Relaxed point defects in HgZn3S4 (Pmn21)

Each is one defect in a periodic cell, named by the atoms that it adds and removes. Nearby atoms may have rearranged, and its site needn't be the most stable one. Unless it was free, the lattice is the bulk crystal's, which may come from another functional.

K in place of one Zn atom (Hg8KS32Zn23, charge -1), relaxed in r2SCAN:
64
Lattice="7.7884 6.7392 -6.4004 7.7884 -6.7392 -6.4004 -7.7884 6.7392 -6.4004" pbc="T T T"
S 5.868 4.34 -16.92
S 9.612 4.433 -16.881
Zn 7.701 5.416 -15.999
S 5.728 2.316 -13.67
S 9.839 2.295 -13.719
S 7.791 5.418 -13.664
S 2.057 9.015 -13.667
S 2.045 2.301 -13.595
S 3.976 5.683 -13.522
Zn 1.982 4.553 -12.976
Zn 11.68 1.186 -12.851
Zn 3.946 1.123 -12.81
Hg 7.786 1.082 -12.795
Zn 9.741 4.446 -12.831
Zn 5.845 4.472 -12.801
Zn 3.907 7.901 -12.775
Zn 1.956 11.177 -12.808
Hg -0.006 7.809 -12.721
S 1.853 5.361 -10.845
S 5.971 -2.298 -10.517
S 4.133 1.163 -10.546
S 11.572 1.346 -10.523
S -1.765 4.386 -10.479
S 5.958 4.414 -10.469
S 9.602 4.428 -10.495
S 3.945 8.11 -10.466
S 9.63 -2.309 -10.406
S -0.42 0.798 -10.325
S 7.833 1.076 -10.256
S -0.105 7.958 -10.193
K 1.713 2.652 -9.941
Hg 11.729 -1.018 -9.655
Zn 1.95 9.003 -9.657
Zn 7.768 -1.161 -9.642
Zn -2.055 2.212 -9.615
Zn 5.906 2.224 -9.622
Zn 9.685 2.285 -9.589
Hg -3.871 5.539 -9.583
Zn 7.782 5.568 -9.613
Zn -0.034 5.698 -9.613
Zn -2.055 9.005 -9.578
Hg 3.883 -1.09 -9.545
Hg 3.927 5.627 -9.524
S 5.722 -4.42 -7.307
S 7.736 -1.282 -7.333
S -2.064 2.296 -7.289
S 5.726 2.268 -7.289
S 0.033 5.419 -7.291
S 7.795 5.385 -7.294
S 2.096 2.299 -7.088
S -3.895 5.613 -7.05
S 3.893 -1.099 -6.996
S 3.904 5.654 -7.008
Hg 7.734 -5.702 -6.366
Zn 5.836 -2.281 -6.413
Hg 0.038 1.109 -6.395
Zn 5.839 4.425 -6.442
Zn -1.937 4.457 -6.437
Zn 3.901 1.158 -6.332
Zn 1.97 4.436 -6.326
S 3.849 1.216 -3.994
S -0.009 1.076 -3.804
Zn 1.92 2.249 -3.158
Zn -1.918 2.311 -3.233

K in place of one Zn atom (Hg8KS32Zn23, charge +1), loosely relaxed in r2SCAN:
64
Lattice="7.7884 6.7392 -6.4004 7.7884 -6.7392 -6.4004 -7.7884 6.7392 -6.4004" pbc="T T T"
S 9.747 4.477 -16.875
S 5.894 4.577 -16.906
Zn 7.843 5.398 -15.985
Hg 3.853 5.759 -15.896
S 2.058 2.265 -13.71
S 5.774 2.279 -13.72
S 9.896 2.298 -13.696
S 7.802 5.392 -13.667
S 2.121 9.06 -13.705
S 3.857 5.601 -13.359
Zn 1.856 4.426 -12.873
Zn 9.797 4.455 -12.897
Zn 3.928 7.88 -12.879
Hg 0.02 1.02 -12.776
Hg 7.868 0.997 -12.826
Zn 3.921 1.205 -12.807
Zn 11.711 1.191 -12.798
Zn 5.836 4.432 -12.846
Zn 1.974 11.186 -12.79
Hg 0.038 7.881 -12.749
S -0.936 3.984 -10.84
S 1.136 4.279 -10.607
S 9.493 4.365 -10.565
S 9.682 -2.288 -10.464
S 3.898 1.372 -10.485
S 11.765 1.405 -10.48
S 5.844 4.422 -10.502
S 3.912 8.07 -10.548
S 5.933 -2.289 -10.443
S 7.81 1.139 -10.27
S 0.074 8.108 -10.306
S 0.098 0.85 -10.243
Zn 7.816 -1.126 -9.744
Zn 1.88 2.219 -9.674
Zn 7.674 5.551 -9.655
Zn -1.853 9.22 -9.665
Zn -1.745 2.095 -9.638
Zn 9.76 2.246 -9.598
Zn 5.867 2.266 -9.596
Zn 2.006 9.077 -9.621
Hg 3.921 -0.982 -9.493
Hg 4.145 5.906 -9.408
K -1.677 6.174 -9.17
S 5.773 -4.53 -7.371
S 7.855 -1.192 -7.426
S -2.018 2.291 -7.33
S 2.111 2.263 -7.333
S 5.734 2.306 -7.287
S 7.813 5.379 -7.329
S 0.104 5.348 -7.129
S 3.906 5.648 -6.985
S -3.877 5.664 -7.015
S 4.016 -1.146 -6.93
Zn 6.041 -2.347 -6.646
Hg 0.048 1.077 -6.437
Zn 3.929 1.138 -6.421
Zn 2.001 4.381 -6.38
Zn 5.865 4.452 -6.429
Zn -1.827 4.403 -6.339
S 3.924 1.342 -4.076
S 0.027 1.068 -3.88
Zn -1.903 2.268 -3.281
Zn 1.939 2.316 -3.228
Hg 3.099 -0.8 -2.99

K in place of one Zn atom (Hg8KS32Zn23, charge +3), relaxed in r2SCAN:
64
Lattice="7.7884 6.7392 -6.4004 7.7884 -6.7392 -6.4004 -7.7884 6.7392 -6.4004" pbc="T T T"
S 5.728 4.722 -16.91
Zn 7.669 5.464 -15.937
S 2.208 9.05 -13.779
S 5.786 2.243 -13.716
S 2.065 2.253 -13.704
S 7.782 5.379 -13.66
S 9.87 2.245 -13.579
S 3.817 5.562 -13.33
Zn 5.815 4.412 -12.865
Zn 9.76 4.453 -12.895
Zn 3.965 7.831 -12.883
Zn 1.915 11.16 -12.923
Hg 0.03 1.003 -12.809
Zn 11.739 1.145 -12.761
Zn 3.915 1.2 -12.805
Zn 1.828 4.389 -12.832
Hg 7.841 0.867 -12.713
S -1.039 4.003 -10.711
S 1.057 4.274 -10.58
S 9.599 4.428 -10.556
S 0.322 9.03 -10.581
S 1.463 10.792 -10.6
S 5.903 -2.33 -10.479
S 9.629 -2.336 -10.477
S 3.857 1.358 -10.472
S 11.77 1.398 -10.47
S 5.922 4.395 -10.538
S 4.031 7.972 -10.546
S 0.132 0.839 -10.281
S 7.794 1.111 -10.212
Zn 7.79 -1.184 -9.713
Zn 9.771 2.283 -9.684
Zn 7.745 5.541 -9.667
Zn -1.739 2.032 -9.61
Zn 1.846 2.229 -9.617
Zn 5.843 2.284 -9.604
K -1.006 6.653 -9.579
Zn -2.26 9.485 -9.529
Hg 11.433 -0.897 -9.439
Hg 4.255 -0.833 -9.373
Hg 4.236 5.771 -9.383
Zn 2.329 8.83 -9.384
S 7.799 -1.242 -7.372
S 5.766 -4.539 -7.344
S -2.007 2.243 -7.318
S 2.101 2.253 -7.308
S 5.699 2.304 -7.277
S 7.752 5.364 -7.345
S 0.017 5.323 -7.223
S 3.837 5.634 -6.994
S 3.99 -1.161 -6.917
S -3.894 5.635 -6.915
Hg 7.881 1.178 -6.722
Zn 5.993 -2.399 -6.531
Hg 0.044 1.063 -6.406
Zn 3.904 1.13 -6.403
Zn -1.895 4.387 -6.419
Zn 1.914 4.381 -6.4
Zn 5.799 4.465 -6.426
S 3.968 1.284 -4.059
S 0.056 1.046 -3.87
Zn -1.839 2.243 -3.239
Zn 1.946 2.264 -3.222
Hg 3.398 -0.925 -2.925

K in place of one Zn atom (Hg8KS32Zn23, atomic moments summing to 0.7 μB), relaxed in r2SCAN:
64
Lattice="7.7884 6.7392 -6.4004 7.7884 -6.7392 -6.4004 -7.7884 6.7392 -6.4004" pbc="T T T"
S 5.877 4.634 -16.906
S 9.705 4.588 -16.91
Zn 7.805 5.581 -16.026
S 2.067 2.253 -13.699
S 5.761 2.309 -13.716
S 9.85 2.315 -13.694
S 7.783 5.426 -13.702
S 2.121 9.076 -13.728
S 3.891 5.649 -13.405
Hg 7.806 1.044 -12.755
Zn 3.925 1.166 -12.843
Zn 11.674 1.15 -12.836
Zn 1.991 4.399 -12.811
Zn 5.842 4.463 -12.824
Zn 9.732 4.475 -12.837
Zn 3.899 7.906 -12.798
Zn 1.976 11.226 -12.844
Hg 0.016 1.07 -12.741
S -2.183 4.116 -10.653
S 0.051 8.688 -10.57
S 11.634 1.243 -10.504
S 3.941 1.309 -10.515
S 1.849 4.327 -10.544
S 9.567 4.429 -10.512
S 5.939 4.451 -10.497
S 3.893 8.003 -10.471
S 5.928 -2.364 -10.406
S 9.614 -2.374 -10.402
S 0.028 1.084 -10.211
S 7.787 1.077 -10.185
K -0.341 6.05 -9.719
Zn 7.772 -1.202 -9.601
Hg 3.97 -1.005 -9.556
Zn -1.965 2.127 -9.584
Zn 1.993 2.26 -9.619
Zn 5.859 2.302 -9.635
Zn 9.733 2.278 -9.65
Hg 3.777 5.551 -9.596
Zn 7.765 5.561 -9.613
Zn -1.996 9.225 -9.638
Zn 2.086 9.17 -9.61
Hg 11.571 -1.071 -9.511
S 5.745 -4.52 -7.328
S -2.052 2.281 -7.266
S 2.082 2.3 -7.277
S 5.7 2.339 -7.312
S 7.796 5.428 -7.286
S 7.774 -1.329 -7.235
S 3.878 -1.069 -7.038
S 0.018 5.38 -6.965
S 3.875 5.645 -7.049
S -3.856 5.65 -7.05
Hg 7.814 1.081 -6.554
Zn 5.766 -2.353 -6.509
Hg 0.027 1.084 -6.41
Zn 3.907 1.178 -6.403
Zn 5.826 4.496 -6.439
Zn -1.957 4.434 -6.336
Zn 1.985 4.437 -6.331
S 3.963 1.273 -4.063
S 0.03 1.055 -3.859
Hg 3.871 -1.17 -3.191
Zn -1.924 2.187 -3.239
Zn 1.978 2.194 -3.212

K in place of one Zn atom (Hg8KS32Zn23, charge +2, atomic moments summing to 0.7 μB), relaxed in r2SCAN:
64
Lattice="7.7884 6.7392 -6.4004 7.7884 -6.7392 -6.4004 -7.7884 6.7392 -6.4004" pbc="T T T"
S 9.739 4.464 -16.873
S 5.905 4.555 -16.898
Zn 7.843 5.388 -15.965
Hg 3.854 5.754 -15.917
S 2.036 2.289 -13.677
S 5.756 2.278 -13.706
S 9.89 2.3 -13.692
S 7.799 5.391 -13.654
S 2.11 9.068 -13.702
S 3.869 5.619 -13.369
Zn 1.881 4.473 -12.904
Zn 9.789 4.457 -12.882
Zn 3.923 7.896 -12.879
Hg -0.01 1.016 -12.782
Hg 7.855 1.007 -12.832
Zn 3.906 1.213 -12.795
Zn 11.704 1.193 -12.793
Zn 5.835 4.433 -12.84
Hg 0.033 7.872 -12.772
Zn 1.981 11.197 -12.79
S -0.914 3.876 -10.936
S 1.09 4.251 -10.629
S 9.494 4.367 -10.555
S 5.929 -2.28 -10.451
S 9.678 -2.285 -10.469
S 3.882 1.379 -10.474
S 11.766 1.402 -10.476
S 5.841 4.416 -10.499
S 3.912 8.059 -10.545
S 7.806 1.142 -10.273
S 0.06 8.165 -10.326
S 0.105 0.832 -10.243
Zn 7.815 -1.119 -9.764
Zn -1.75 2.043 -9.6
Zn 1.875 2.184 -9.628
Zn 9.756 2.245 -9.597
Zn 5.864 2.261 -9.594
Zn 7.67 5.54 -9.648
Zn 2.027 9.067 -9.607
Zn -1.92 9.204 -9.629
Hg 3.911 -0.99 -9.506
Hg 4.178 5.909 -9.387
K -1.665 6.109 -9.274
S 5.754 -4.514 -7.378
S 7.853 -1.174 -7.437
S -2.019 2.303 -7.315
S 2.095 2.27 -7.315
S 5.729 2.305 -7.281
S 7.812 5.381 -7.316
S 0.097 5.368 -7.162
S 3.905 5.649 -6.971
S -3.874 5.68 -7.018
S 3.993 -1.124 -6.938
Zn 6.002 -2.31 -6.725
Hg 0.039 1.067 -6.416
Zn 3.918 1.156 -6.411
Zn 1.989 4.396 -6.386
Zn 5.865 4.451 -6.42
Zn -1.826 4.427 -6.349
S 3.905 1.346 -4.062
S 0.026 1.063 -3.864
Zn -1.903 2.269 -3.296
Zn 1.922 2.327 -3.207
Hg 3.093 -0.8 -2.978
